Relaxed structures from a DFT study of P at the (11-22)[1-100] symmetric tilt grain boundary in hcp Ru

They can include metastable forms and reference structures, such as a clean host or a free molecule. Learned potentials proposed many of the starting structures, and made any amorphous part.

A periodic cell (PRu175), relaxed in r2SCAN with the first 24 atoms held:
176
Lattice="9.3673 5.0477 0 0 10.0955 0 0 0 25.3809" pbc="T T T"
Ru 0.763 2.331 0
Ru 1.579 4.855 0
Ru 6.263 4.855 0
Ru 0.763 7.378 0
Ru 5.446 7.378 0
Ru 1.579 9.902 0
Ru 6.263 9.902 0
Ru 5.446 12.426 0
Ru 3.11 3.063 1.249
Ru 3.916 5.587 1.249
Ru 8.599 5.587 1.249
Ru 3.11 8.111 1.249
Ru 7.793 8.111 1.249
Ru 3.916 10.635 1.249
Ru 8.599 10.635 1.249
Ru 7.793 13.159 1.249
Ru 3.11 3.063 24.132
Ru 3.916 5.587 24.132
Ru 8.599 5.587 24.132
Ru 3.11 8.111 24.132
Ru 7.793 8.111 24.132
Ru 3.916 10.635 24.132
Ru 8.599 10.635 24.132
Ru 7.793 13.159 24.132
Ru 1.579 1.249 2.326
Ru 0.763 3.771 2.326
Ru 5.448 3.772 2.326
Ru 1.58 6.295 2.322
Ru 6.264 6.296 2.325
Ru 0.763 8.819 2.327
Ru 5.446 8.819 2.327
Ru 6.264 11.343 2.323
Ru 3.119 4.495 3.509
Ru 7.803 4.496 3.508
Ru 3.906 7.018 3.508
Ru 8.592 7.018 3.506
Ru 3.12 9.543 3.508
Ru 7.803 9.543 3.509
Ru 3.908 12.067 3.506
Ru 8.591 12.066 3.507
Ru 1.562 2.689 4.627
Ru 0.784 5.218 4.625
Ru 5.465 5.215 4.627
Ru 1.564 7.74 4.627
Ru 6.244 7.737 4.627
Ru 0.785 10.263 4.63
Ru 5.467 10.263 4.627
Ru 6.247 12.786 4.628
Ru 3.906 3.428 5.788
Ru 3.125 5.947 5.795
Ru 7.808 5.954 5.789
Ru 3.907 8.474 5.783
Ru 8.592 8.478 5.788
Ru 3.123 11.003 5.786
Ru 7.806 11.005 5.787
Ru 8.591 13.526 5.786
Ru 0.779 1.621 6.906
Ru 1.563 4.142 6.911
Ru 6.249 4.137 6.909
Ru 0.781 6.664 6.916
Ru 5.467 6.661 6.913
Ru 1.563 9.185 6.923
Ru 6.251 9.184 6.908
Ru 5.466 11.711 6.911
Ru 3.129 2.355 8.065
Ru 3.901 4.876 8.073
Ru 8.591 4.879 8.072
Ru 3.126 7.401 8.07
Ru 7.811 7.401 8.068
Ru 3.906 9.925 8.069
Ru 8.588 9.922 8.068
Ru 7.809 12.443 8.076
Ru 0.786 3.067 9.224
Ru 5.461 3.075 9.193
Ru 1.569 5.587 9.201
Ru 6.272 5.601 9.198
Ru 0.781 8.119 9.194
Ru 5.463 8.121 9.186
Ru 1.589 10.632 9.164
Ru 6.244 10.645 9.197
Ru 3.087 3.791 10.393
Ru 3.919 6.308 10.368
Ru 8.576 6.317 10.372
Ru 3.112 8.823 10.375
Ru 7.788 8.848 10.372
Ru 3.912 11.364 10.358
Ru 8.611 11.361 10.377
Ru 7.795 13.89 10.37
P 1.659 1.887 11.322
Ru 0.746 4.513 11.435
Ru 5.457 4.508 11.447
Ru 1.571 7.029 11.447
Ru 6.257 7.034 11.442
Ru 5.448 9.549 11.442
Ru 6.263 12.079 11.441
Ru 0.793 9.573 11.453
Ru 3.959 2.726 12.726
Ru 3.104 5.243 12.689
Ru 7.779 5.234 12.696
Ru 3.925 7.748 12.707
Ru 8.586 7.759 12.704
Ru 3.143 10.266 12.681
Ru 7.776 10.291 12.701
Ru 8.596 12.813 12.697
Ru 1.572 1.994 13.77
Ru 0.756 4.528 13.941
Ru 5.464 4.516 13.941
Ru 1.574 7.037 13.945
Ru 6.266 7.045 13.94
Ru 0.769 9.554 13.94
Ru 5.443 9.559 13.94
Ru 6.263 12.091 13.943
Ru 3.092 3.785 14.997
Ru 3.919 6.316 15.019
Ru 8.598 6.327 15.007
Ru 3.108 8.84 15.024
Ru 7.785 8.858 15.023
Ru 3.911 11.37 15.009
Ru 8.602 11.377 15.019
Ru 7.79 13.898 15.023
Ru 0.785 3.073 16.152
Ru 5.455 3.08 16.194
Ru 1.565 5.602 16.192
Ru 6.253 5.604 16.194
Ru 0.779 8.131 16.194
Ru 5.456 8.127 16.195
Ru 1.573 10.661 16.167
Ru 6.244 10.652 16.196
Ru 3.119 2.359 17.305
Ru 3.899 4.88 17.31
Ru 8.587 4.884 17.313
Ru 3.122 7.406 17.311
Ru 7.81 7.404 17.311
Ru 3.902 9.934 17.315
Ru 8.592 9.92 17.306
Ru 7.805 12.452 17.314
Ru 0.78 1.623 18.461
Ru 1.56 4.144 18.467
Ru 6.247 4.145 18.474
Ru 0.78 6.669 18.471
Ru 5.463 6.668 18.471
Ru 1.562 9.199 18.464
Ru 6.247 9.191 18.472
Ru 5.463 11.715 18.472
Ru 3.904 3.431 19.593
Ru 3.121 5.955 19.594
Ru 7.806 5.956 19.594
Ru 3.905 8.479 19.593
Ru 8.589 8.478 19.593
Ru 3.121 11.005 19.594
Ru 7.806 11.003 19.593
Ru 8.589 13.528 19.594
Ru 1.561 2.693 20.754
Ru 0.781 5.217 20.753
Ru 5.464 5.217 20.755
Ru 1.562 7.741 20.756
Ru 6.245 7.74 20.757
Ru 0.782 10.266 20.751
Ru 5.464 10.266 20.756
Ru 6.246 12.789 20.757
Ru 3.119 4.497 21.873
Ru 7.803 4.498 21.873
Ru 3.907 7.021 21.874
Ru 8.592 7.021 21.874
Ru 3.119 9.546 21.873
Ru 7.803 9.546 21.874
Ru 3.907 12.069 21.874
Ru 8.592 12.068 21.873
Ru 1.58 1.251 23.055
Ru 0.762 3.773 23.055
Ru 5.446 3.774 23.055
Ru 1.579 6.299 23.055
Ru 6.264 6.299 23.055
Ru 0.762 8.822 23.054
Ru 5.445 8.821 23.054
Ru 6.263 11.347 23.056

A periodic cell (PRu175), relaxed in r2SCAN with the first 24 atoms held:
176
Lattice="9.3673 5.0477 0 0 10.0955 0 0 0 25.3809" pbc="T T T"
Ru 0.763 2.331 0
Ru 1.579 4.855 0
Ru 6.263 4.855 0
Ru 0.763 7.378 0
Ru 5.446 7.378 0
Ru 1.579 9.902 0
Ru 6.263 9.902 0
Ru 5.446 12.426 0
Ru 3.11 3.063 1.249
Ru 3.916 5.587 1.249
Ru 8.599 5.587 1.249
Ru 3.11 8.111 1.249
Ru 7.793 8.111 1.249
Ru 3.916 10.635 1.249
Ru 8.599 10.635 1.249
Ru 7.793 13.159 1.249
Ru 3.11 3.063 24.132
Ru 3.916 5.587 24.132
Ru 8.599 5.587 24.132
Ru 3.11 8.111 24.132
Ru 7.793 8.111 24.132
Ru 3.916 10.635 24.132
Ru 8.599 10.635 24.132
Ru 7.793 13.159 24.132
Ru 1.579 1.25 2.322
Ru 0.762 3.769 2.325
Ru 5.447 3.771 2.327
Ru 1.579 6.297 2.32
Ru 6.262 6.296 2.322
Ru 0.762 8.822 2.328
Ru 5.445 8.818 2.327
Ru 6.264 11.343 2.321
Ru 3.118 4.497 3.508
Ru 7.803 4.495 3.505
Ru 3.908 7.019 3.504
Ru 8.591 7.019 3.503
Ru 3.119 9.544 3.507
Ru 7.802 9.545 3.508
Ru 3.905 12.066 3.508
Ru 8.587 12.06 3.512
Ru 1.56 2.694 4.62
Ru 0.78 5.221 4.621
Ru 5.463 5.214 4.624
Ru 1.563 7.738 4.626
Ru 6.246 7.737 4.622
Ru 0.783 10.259 4.636
Ru 5.465 10.262 4.623
Ru 6.244 12.787 4.624
Ru 3.905 3.428 5.782
Ru 3.128 5.958 5.785
Ru 7.808 5.955 5.784
Ru 3.905 8.471 5.789
Ru 8.585 8.482 5.778
Ru 3.119 11.003 5.787
Ru 7.805 11.004 5.788
Ru 8.589 13.52 5.785
Ru 0.767 1.605 6.895
Ru 1.563 4.144 6.913
Ru 6.248 4.14 6.904
Ru 0.782 6.649 6.919
Ru 5.474 6.665 6.913
Ru 1.562 9.183 6.907
Ru 6.247 9.191 6.907
Ru 5.444 11.716 6.917
Ru 3.15 2.357 8.078
Ru 3.91 4.88 8.067
Ru 8.585 4.862 8.074
Ru 3.124 7.402 8.068
Ru 7.81 7.395 8.057
Ru 3.905 9.919 8.068
Ru 8.605 9.916 8.078
Ru 7.809 12.449 8.067
P 0.689 2.989 9.009
Ru 5.468 3.072 9.186
Ru 1.567 5.594 9.179
Ru 6.252 5.597 9.183
Ru 0.778 8.116 9.19
Ru 5.462 8.119 9.186
Ru 1.568 10.645 9.194
Ru 6.247 10.642 9.183
Ru 3.127 3.795 10.36
Ru 3.922 6.325 10.365
Ru 8.616 6.326 10.365
Ru 3.103 8.841 10.374
Ru 7.761 8.863 10.395
Ru 3.934 11.366 10.375
Ru 8.606 11.382 10.37
Ru 7.793 13.892 10.378
Ru 1.573 2.011 11.411
Ru 0.758 4.453 11.413
Ru 5.423 4.5 11.431
Ru 1.573 7.023 11.444
Ru 6.251 7.021 11.442
Ru 5.476 9.542 11.434
Ru 0.767 9.568 11.438
Ru 6.263 12.075 11.442
Ru 3.93 2.714 12.705
Ru 3.11 5.239 12.697
Ru 7.792 5.239 12.688
Ru 3.924 7.771 12.689
Ru 8.603 7.756 12.702
Ru 3.098 10.294 12.686
Ru 7.792 10.287 12.696
Ru 8.611 12.812 12.698
Ru 1.579 1.988 13.919
Ru 0.772 4.518 13.91
Ru 5.46 4.511 13.934
Ru 1.577 7.036 13.936
Ru 6.26 7.034 13.936
Ru 0.776 9.558 13.939
Ru 5.45 9.56 13.937
Ru 6.266 12.082 13.938
Ru 3.108 3.8 15.011
Ru 3.923 6.322 15.016
Ru 8.607 6.325 15.015
Ru 3.106 8.846 15.013
Ru 7.793 8.847 15.015
Ru 3.923 11.372 15.013
Ru 8.61 11.372 15.018
Ru 7.792 13.894 15.011
Ru 0.782 3.078 16.176
Ru 5.462 3.079 16.192
Ru 1.567 5.601 16.192
Ru 6.252 5.6 16.194
Ru 0.78 8.125 16.194
Ru 5.463 8.125 16.192
Ru 1.567 10.649 16.197
Ru 6.252 10.648 16.194
Ru 3.125 2.356 17.309
Ru 3.904 4.88 17.311
Ru 8.589 4.879 17.312
Ru 3.126 7.406 17.311
Ru 7.81 7.404 17.31
Ru 3.906 9.93 17.312
Ru 8.59 9.928 17.311
Ru 7.808 12.453 17.314
Ru 0.78 1.62 18.472
Ru 1.563 4.142 18.469
Ru 6.247 4.142 18.474
Ru 0.781 6.666 18.472
Ru 5.465 6.667 18.471
Ru 1.564 9.191 18.472
Ru 6.248 9.19 18.473
Ru 5.465 11.715 18.473
Ru 3.906 3.43 19.595
Ru 3.123 5.955 19.594
Ru 7.808 5.955 19.595
Ru 3.906 8.477 19.596
Ru 8.591 8.479 19.595
Ru 3.123 11.003 19.594
Ru 7.807 11.003 19.594
Ru 8.591 13.525 19.595
Ru 1.563 2.693 20.756
Ru 0.782 5.216 20.756
Ru 5.465 5.216 20.756
Ru 1.563 7.74 20.758
Ru 6.247 7.74 20.758
Ru 0.782 10.265 20.754
Ru 5.466 10.264 20.756
Ru 6.246 12.788 20.758
Ru 3.12 4.498 21.873
Ru 7.803 4.497 21.873
Ru 3.908 7.021 21.875
Ru 8.592 7.021 21.875
Ru 3.119 9.545 21.874
Ru 7.803 9.545 21.874
Ru 3.908 12.068 21.875
Ru 8.592 12.069 21.874
Ru 1.58 1.251 23.056
Ru 0.762 3.773 23.055
Ru 5.446 3.773 23.055
Ru 1.579 6.298 23.057
Ru 6.263 6.299 23.056
Ru 0.762 8.822 23.055
Ru 5.446 8.821 23.054
Ru 6.263 11.346 23.056

A periodic cell (PRu175), relaxed in r2SCAN with the first 24 atoms held:
176
Lattice="9.3673 5.0477 0 0 10.0955 0 0 0 25.3809" pbc="T T T"
Ru 0.763 2.331 0
Ru 1.579 4.855 0
Ru 6.263 4.855 0
Ru 0.763 7.378 0
Ru 5.446 7.378 0
Ru 1.579 9.902 0
Ru 6.263 9.902 0
Ru 5.446 12.426 0
Ru 3.11 3.063 1.249
Ru 3.916 5.587 1.249
Ru 8.599 5.587 1.249
Ru 3.11 8.111 1.249
Ru 7.793 8.111 1.249
Ru 3.916 10.635 1.249
Ru 8.599 10.635 1.249
Ru 7.793 13.159 1.249
Ru 3.11 3.063 24.132
Ru 3.916 5.587 24.132
Ru 8.599 5.587 24.132
Ru 3.11 8.111 24.132
Ru 7.793 8.111 24.132
Ru 3.916 10.635 24.132
Ru 8.599 10.635 24.132
Ru 7.793 13.159 24.132
Ru 1.579 1.251 2.323
Ru 0.763 3.772 2.327
Ru 5.447 3.773 2.326
Ru 1.58 6.299 2.324
Ru 6.262 6.298 2.326
Ru 0.763 8.821 2.324
Ru 5.446 8.82 2.326
Ru 6.263 11.344 2.321
Ru 3.119 4.499 3.505
Ru 7.801 4.496 3.506
Ru 3.908 7.021 3.506
Ru 8.589 7.02 3.505
Ru 3.12 9.545 3.506
Ru 7.802 9.544 3.507
Ru 3.907 12.066 3.504
Ru 8.593 12.066 3.506
Ru 1.562 2.694 4.625
Ru 0.782 5.219 4.623
Ru 5.465 5.211 4.632
Ru 1.56 7.741 4.623
Ru 6.243 7.737 4.621
Ru 0.783 10.266 4.624
Ru 5.465 10.267 4.62
Ru 6.245 12.788 4.626
Ru 3.904 3.433 5.783
Ru 3.123 5.958 5.789
Ru 7.805 5.956 5.785
Ru 3.906 8.483 5.805
Ru 8.592 8.478 5.784
Ru 3.12 11.006 5.779
Ru 7.805 11.005 5.783
Ru 8.591 13.526 5.783
Ru 0.78 1.62 6.903
Ru 1.563 4.143 6.907
Ru 6.246 4.141 6.911
Ru 0.779 6.656 6.912
Ru 5.463 6.662 6.91
Ru 1.563 9.189 6.903
Ru 6.247 9.187 6.901
Ru 5.465 11.716 6.897
Ru 3.131 2.358 8.074
Ru 3.904 4.865 8.076
Ru 8.605 4.886 8.073
Ru 3.124 7.401 8.068
Ru 7.808 7.405 8.066
Ru 3.914 9.923 8.054
Ru 8.571 9.931 8.074
Ru 7.811 12.459 8.067
Ru 0.775 3.077 9.185
Ru 5.439 3.062 9.195
Ru 1.568 5.605 9.185
Ru 6.251 5.599 9.186
Ru 0.773 8.124 9.181
Ru 5.468 8.115 9.182
Ru 1.552 10.644 9.181
Ru 6.262 10.636 9.156
Ru 3.109 3.803 10.356
Ru 3.925 6.323 10.372
Ru 8.604 6.328 10.367
Ru 7.792 8.846 10.371
Ru 3.11 8.858 10.383
P 3.935 11.42 10.432
Ru 8.605 11.367 10.367
Ru 7.792 13.892 10.369
Ru 1.594 1.962 11.424
Ru 0.774 4.507 11.441
Ru 5.457 4.522 11.444
Ru 1.582 7.045 11.441
Ru 6.255 7.047 11.45
Ru 0.765 9.549 11.438
Ru 5.417 9.577 11.395
Ru 6.271 12.089 11.459
Ru 3.925 2.715 12.707
Ru 3.11 5.24 12.69
Ru 7.789 5.239 12.694
Ru 8.634 7.75 12.679
Ru 3.927 7.775 12.68
Ru 3.113 10.273 12.713
Ru 7.786 10.279 12.693
Ru 8.585 12.799 12.676
Ru 1.581 1.981 13.938
Ru 0.771 4.511 13.939
Ru 5.458 4.512 13.943
Ru 1.569 7.027 13.934
Ru 6.263 7.034 13.938
Ru 0.757 9.552 13.942
Ru 5.451 9.551 13.931
Ru 6.258 12.08 13.955
Ru 3.113 3.792 15.002
Ru 3.924 6.324 15.018
Ru 8.604 6.322 15.016
Ru 7.793 8.844 15.008
Ru 3.104 8.851 15.001
Ru 3.927 11.368 15.018
Ru 8.611 11.368 15.019
Ru 7.789 13.895 15.015
Ru 0.779 3.073 16.192
Ru 5.462 3.075 16.201
Ru 1.57 5.595 16.194
Ru 6.252 5.599 16.198
Ru 0.779 8.122 16.194
Ru 5.462 8.122 16.194
Ru 1.566 10.645 16.195
Ru 6.249 10.64 16.194
Ru 3.124 2.353 17.312
Ru 3.903 4.881 17.313
Ru 8.589 4.878 17.314
Ru 3.123 7.403 17.312
Ru 7.807 7.404 17.312
Ru 3.904 9.925 17.314
Ru 8.589 9.926 17.313
Ru 7.808 12.448 17.312
Ru 0.781 1.617 18.473
Ru 1.564 4.141 18.473
Ru 6.249 4.14 18.475
Ru 0.78 6.665 18.473
Ru 5.463 6.666 18.474
Ru 1.563 9.187 18.473
Ru 6.247 9.188 18.475
Ru 5.464 11.713 18.474
Ru 3.906 3.429 19.597
Ru 3.123 5.953 19.596
Ru 7.807 5.953 19.596
Ru 3.906 8.477 19.596
Ru 8.591 8.476 19.597
Ru 3.123 11 19.595
Ru 7.806 11 19.595
Ru 8.59 13.525 19.596
Ru 1.563 2.691 20.757
Ru 0.782 5.215 20.757
Ru 5.465 5.215 20.758
Ru 1.562 7.739 20.759
Ru 6.246 7.738 20.758
Ru 0.781 10.263 20.757
Ru 5.465 10.263 20.757
Ru 6.246 12.786 20.758
Ru 3.12 4.497 21.874
Ru 7.803 4.496 21.874
Ru 3.908 7.019 21.876
Ru 8.592 7.02 21.876
Ru 3.12 9.544 21.874
Ru 7.803 9.544 21.875
Ru 3.908 12.067 21.876
Ru 8.592 12.067 21.876
Ru 1.58 1.25 23.058
Ru 0.763 3.772 23.055
Ru 5.447 3.772 23.056
Ru 1.581 6.298 23.056
Ru 6.263 6.298 23.057
Ru 0.763 8.82 23.056
Ru 5.446 8.82 23.055
Ru 6.264 11.345 23.057

A periodic cell (PRu175), relaxed in r2SCAN with the first 24 atoms held:
176
Lattice="9.3673 5.0477 0 0 10.0955 0 0 0 25.3809" pbc="T T T"
Ru 0.763 2.331 0
Ru 1.579 4.855 0
Ru 6.263 4.855 0
Ru 0.763 7.378 0
Ru 5.446 7.378 0
Ru 1.579 9.902 0
Ru 6.263 9.902 0
Ru 5.446 12.426 0
Ru 3.11 3.063 1.249
Ru 3.916 5.587 1.249
Ru 8.599 5.587 1.249
Ru 3.11 8.111 1.249
Ru 7.793 8.111 1.249
Ru 3.916 10.635 1.249
Ru 8.599 10.635 1.249
Ru 7.793 13.159 1.249
Ru 3.11 3.063 24.132
Ru 3.916 5.587 24.132
Ru 8.599 5.587 24.132
Ru 3.11 8.111 24.132
Ru 7.793 8.111 24.132
Ru 3.916 10.635 24.132
Ru 8.599 10.635 24.132
Ru 7.793 13.159 24.132
Ru 1.579 1.25 2.324
Ru 0.762 3.772 2.326
Ru 5.446 3.771 2.327
Ru 1.579 6.297 2.322
Ru 6.263 6.296 2.323
Ru 0.763 8.819 2.327
Ru 5.446 8.82 2.327
Ru 6.263 11.345 2.323
Ru 3.118 4.496 3.506
Ru 7.803 4.496 3.507
Ru 3.906 7.018 3.506
Ru 8.59 7.019 3.506
Ru 3.118 9.545 3.508
Ru 7.801 9.543 3.507
Ru 3.907 12.068 3.506
Ru 8.59 12.066 3.506
Ru 1.562 2.692 4.624
Ru 0.782 5.217 4.626
Ru 5.466 5.217 4.627
Ru 1.562 7.74 4.626
Ru 6.244 7.74 4.627
Ru 0.782 10.265 4.626
Ru 5.466 10.263 4.626
Ru 6.245 12.787 4.623
Ru 3.904 3.429 5.786
Ru 3.123 5.957 5.786
Ru 7.804 5.955 5.785
Ru 3.906 8.479 5.784
Ru 8.588 8.479 5.785
Ru 3.124 11.003 5.789
Ru 7.805 11.002 5.786
Ru 8.59 13.525 5.785
Ru 0.779 1.619 6.91
Ru 1.565 4.143 6.908
Ru 6.245 4.141 6.911
Ru 0.781 6.668 6.91
Ru 5.462 6.66 6.914
Ru 1.562 9.192 6.909
Ru 6.245 9.187 6.907
Ru 5.464 11.717 6.907
Ru 3.121 2.359 8.064
Ru 3.899 4.876 8.075
Ru 8.585 4.877 8.066
Ru 3.123 7.403 8.073
Ru 7.809 7.405 8.069
Ru 3.902 9.935 8.087
Ru 8.59 9.925 8.067
Ru 7.808 12.451 8.067
Ru 0.779 3.078 9.187
Ru 5.465 3.077 9.184
Ru 1.57 5.593 9.192
Ru 6.248 5.598 9.188
Ru 0.781 8.117 9.186
Ru 5.461 8.121 9.187
Ru 1.566 10.648 9.186
Ru 6.248 10.65 9.184
Ru 3.929 11.36 10.343
Ru 3.105 3.789 10.421
Ru 3.92 6.311 10.376
Ru 8.622 6.329 10.373
Ru 3.107 8.84 10.372
Ru 7.79 8.85 10.367
Ru 8.597 11.374 10.373
Ru 7.796 13.901 10.373
Ru 0.763 4.515 11.442
Ru 5.458 4.51 11.43
Ru 1.576 7.034 11.438
Ru 6.256 7.03 11.438
Ru 5.459 9.537 11.442
Ru 0.775 9.55 11.443
Ru 6.262 12.077 11.432
Ru 1.522 1.977 11.454
P 4.128 2.613 12.699
Ru 7.799 5.244 12.691
Ru 3.106 5.25 12.69
Ru 3.903 7.775 12.692
Ru 8.591 7.774 12.693
Ru 7.786 10.292 12.692
Ru 3.152 10.362 12.692
Ru 8.61 12.809 12.692
Ru 1.524 1.979 13.926
Ru 0.763 4.515 13.94
Ru 1.578 7.035 13.944
Ru 6.259 7.032 13.944
Ru 5.459 9.537 13.94
Ru 0.775 9.55 13.938
Ru 5.46 4.509 13.95
Ru 6.264 12.078 13.951
Ru 3.105 3.788 14.961
Ru 3.922 6.311 15.005
Ru 8.624 6.328 15.009
Ru 3.107 8.839 15.012
Ru 7.79 8.85 15.017
Ru 3.931 11.358 15.04
Ru 8.599 11.373 15.01
Ru 7.796 13.899 15.011
Ru 0.78 3.077 16.195
Ru 5.465 3.078 16.198
Ru 1.571 5.593 16.191
Ru 6.249 5.598 16.193
Ru 0.781 8.116 16.196
Ru 5.461 8.121 16.195
Ru 1.567 10.647 16.195
Ru 6.249 10.649 16.198
Ru 3.121 2.359 17.317
Ru 3.901 4.877 17.306
Ru 8.587 4.879 17.315
Ru 3.124 7.403 17.308
Ru 7.809 7.405 17.311
Ru 3.903 9.935 17.295
Ru 8.592 9.926 17.315
Ru 7.808 12.451 17.314
Ru 0.779 1.62 18.472
Ru 1.566 4.145 18.474
Ru 6.246 4.142 18.471
Ru 0.781 6.669 18.472
Ru 5.462 6.661 18.468
Ru 1.563 9.193 18.472
Ru 6.246 9.188 18.475
Ru 5.464 11.717 18.476
Ru 3.905 3.43 19.594
Ru 3.124 5.955 19.595
Ru 7.804 5.953 19.596
Ru 3.906 8.479 19.598
Ru 8.589 8.478 19.596
Ru 3.124 11.003 19.592
Ru 7.806 11.001 19.596
Ru 8.591 13.525 19.596
Ru 1.562 2.692 20.759
Ru 0.782 5.216 20.756
Ru 5.466 5.216 20.755
Ru 1.563 7.741 20.756
Ru 6.246 7.74 20.756
Ru 0.781 10.263 20.757
Ru 5.466 10.262 20.756
Ru 6.247 12.787 20.759
Ru 3.119 4.497 21.874
Ru 7.803 4.498 21.874
Ru 3.908 7.019 21.875
Ru 8.592 7.02 21.875
Ru 3.12 9.545 21.873
Ru 7.802 9.545 21.874
Ru 3.908 12.068 21.874
Ru 8.592 12.068 21.875
Ru 1.58 1.25 23.056
Ru 0.762 3.773 23.055
Ru 5.446 3.772 23.055
Ru 1.58 6.298 23.058
Ru 6.263 6.299 23.058
Ru 0.763 8.821 23.054
Ru 5.446 8.821 23.054
Ru 6.263 11.347 23.057

A periodic cell (PRu176), relaxed in r2SCAN with the first 24 atoms held:
177
Lattice="9.3673 5.0477 0 0 10.0955 0 0 0 25.3809" pbc="T T T"
Ru 0.763 2.331 0
Ru 1.579 4.855 0
Ru 6.263 4.855 0
Ru 0.763 7.378 0
Ru 5.446 7.378 0
Ru 1.579 9.902 0
Ru 6.263 9.902 0
Ru 5.446 12.426 0
Ru 3.11 3.063 1.249
Ru 3.916 5.587 1.249
Ru 8.599 5.587 1.249
Ru 3.11 8.111 1.249
Ru 7.793 8.111 1.249
Ru 3.916 10.635 1.249
Ru 8.599 10.635 1.249
Ru 7.793 13.159 1.249
Ru 3.11 3.063 24.132
Ru 3.916 5.587 24.132
Ru 8.599 5.587 24.132
Ru 3.11 8.111 24.132
Ru 7.793 8.111 24.132
Ru 3.916 10.635 24.132
Ru 8.599 10.635 24.132
Ru 7.793 13.159 24.132
Ru 1.579 1.249 2.316
Ru 0.763 3.771 2.318
Ru 5.446 3.771 2.319
Ru 1.58 6.296 2.314
Ru 6.263 6.296 2.316
Ru 0.762 8.82 2.317
Ru 5.447 8.819 2.318
Ru 6.262 11.344 2.316
Ru 3.119 4.497 3.496
Ru 7.802 4.496 3.497
Ru 3.909 7.019 3.495
Ru 8.591 7.018 3.496
Ru 3.118 9.542 3.497
Ru 7.803 9.543 3.497
Ru 3.907 12.065 3.496
Ru 8.591 12.067 3.494
Ru 1.561 2.691 4.61
Ru 0.782 5.218 4.609
Ru 5.466 5.217 4.612
Ru 1.562 7.739 4.606
Ru 6.246 7.738 4.611
Ru 0.783 10.262 4.612
Ru 5.467 10.263 4.613
Ru 6.244 12.787 4.612
Ru 3.907 3.43 5.767
Ru 3.122 5.955 5.765
Ru 7.806 5.952 5.773
Ru 3.907 8.478 5.766
Ru 8.59 8.477 5.767
Ru 3.123 11.004 5.77
Ru 7.806 11.004 5.766
Ru 8.591 13.527 5.766
Ru 0.78 1.619 6.883
Ru 1.565 4.139 6.885
Ru 6.247 4.139 6.887
Ru 0.781 6.661 6.883
Ru 5.467 6.664 6.893
Ru 1.566 9.185 6.881
Ru 6.249 9.19 6.887
Ru 5.463 11.714 6.89
Ru 3.127 2.357 8.041
Ru 3.903 4.88 8.036
Ru 3.123 7.403 8.042
Ru 7.808 7.412 8.048
Ru 3.907 9.924 8.045
Ru 8.586 9.932 8.037
Ru 7.809 12.452 8.044
Ru 8.584 4.88 8.057
Ru 0.78 8.107 9.142
Ru 1.566 10.643 9.141
Ru 0.779 3.081 9.154
Ru 5.464 3.082 9.164
Ru 1.559 5.591 9.166
Ru 6.253 5.601 9.174
Ru 5.456 8.128 9.157
Ru 6.254 10.648 9.163
Ru 3.133 3.851 10.324
Ru 3.902 6.329 10.342
Ru 8.579 6.345 10.32
Ru 3.105 8.833 10.345
Ru 7.773 8.857 10.33
Ru 3.943 11.373 10.345
Ru 8.601 11.355 10.35
Ru 7.78 13.877 10.34
Ru 1.703 2.014 11.313
Ru 0.766 4.51 11.44
Ru 5.419 4.508 11.415
Ru 1.581 6.998 11.433
Ru 6.203 7.033 11.398
Ru 0.815 9.451 11.363
Ru 5.439 9.563 11.431
Ru 6.251 12.081 11.433
P 0.245 1.097 12.688
Ru 3.929 2.7 12.692
Ru 7.637 5.122 12.692
Ru 3.122 5.22 12.691
Ru 3.918 7.757 12.691
Ru 8.26 7.854 12.694
Ru 3.129 10.269 12.691
Ru 7.771 10.344 12.691
Ru 8.601 12.788 12.693
Ru 0.767 4.51 13.939
Ru 1.582 7.001 13.95
Ru 5.437 9.562 13.949
Ru 6.253 12.081 13.948
Ru 5.419 4.507 13.966
Ru 6.203 7.033 13.985
Ru 0.814 9.454 14.019
Ru 1.701 2.014 14.067
Ru 3.903 6.328 15.04
Ru 3.103 8.832 15.038
Ru 3.943 11.372 15.036
Ru 8.601 11.354 15.031
Ru 7.78 13.876 15.044
Ru 3.132 3.849 15.06
Ru 8.579 6.346 15.063
Ru 7.772 8.857 15.055
Ru 0.778 3.081 16.228
Ru 5.462 3.081 16.218
Ru 1.558 5.591 16.216
Ru 6.252 5.601 16.209
Ru 0.779 8.105 16.239
Ru 5.455 8.128 16.226
Ru 1.566 10.643 16.242
Ru 6.253 10.648 16.218
Ru 3.126 2.358 17.34
Ru 3.904 4.882 17.345
Ru 8.585 4.881 17.325
Ru 3.122 7.404 17.339
Ru 7.807 7.412 17.334
Ru 3.907 9.926 17.336
Ru 8.587 9.933 17.344
Ru 7.808 12.452 17.337
Ru 0.78 1.62 18.5
Ru 1.565 4.141 18.497
Ru 6.247 4.141 18.495
Ru 0.78 6.661 18.5
Ru 5.466 6.665 18.489
Ru 1.565 9.186 18.5
Ru 6.248 9.192 18.495
Ru 5.462 11.715 18.492
Ru 3.907 3.43 19.614
Ru 3.121 5.955 19.616
Ru 7.806 5.951 19.608
Ru 3.907 8.477 19.614
Ru 8.59 8.477 19.613
Ru 3.122 11.002 19.612
Ru 7.806 11.004 19.616
Ru 8.591 13.526 19.614
Ru 1.562 2.691 20.773
Ru 0.781 5.217 20.773
Ru 5.465 5.216 20.77
Ru 1.563 7.739 20.776
Ru 6.247 7.739 20.771
Ru 0.782 10.261 20.77
Ru 5.465 10.263 20.77
Ru 6.246 12.787 20.77
Ru 3.12 4.498 21.885
Ru 7.802 4.497 21.883
Ru 3.91 7.02 21.886
Ru 8.592 7.02 21.884
Ru 3.119 9.544 21.884
Ru 7.803 9.544 21.884
Ru 3.909 12.067 21.885
Ru 8.592 12.069 21.887
Ru 1.579 1.251 23.064
Ru 0.762 3.772 23.063
Ru 5.446 3.773 23.062
Ru 1.58 6.298 23.065
Ru 6.264 6.298 23.064
Ru 0.762 8.821 23.063
Ru 5.446 8.821 23.062
Ru 6.263 11.345 23.064
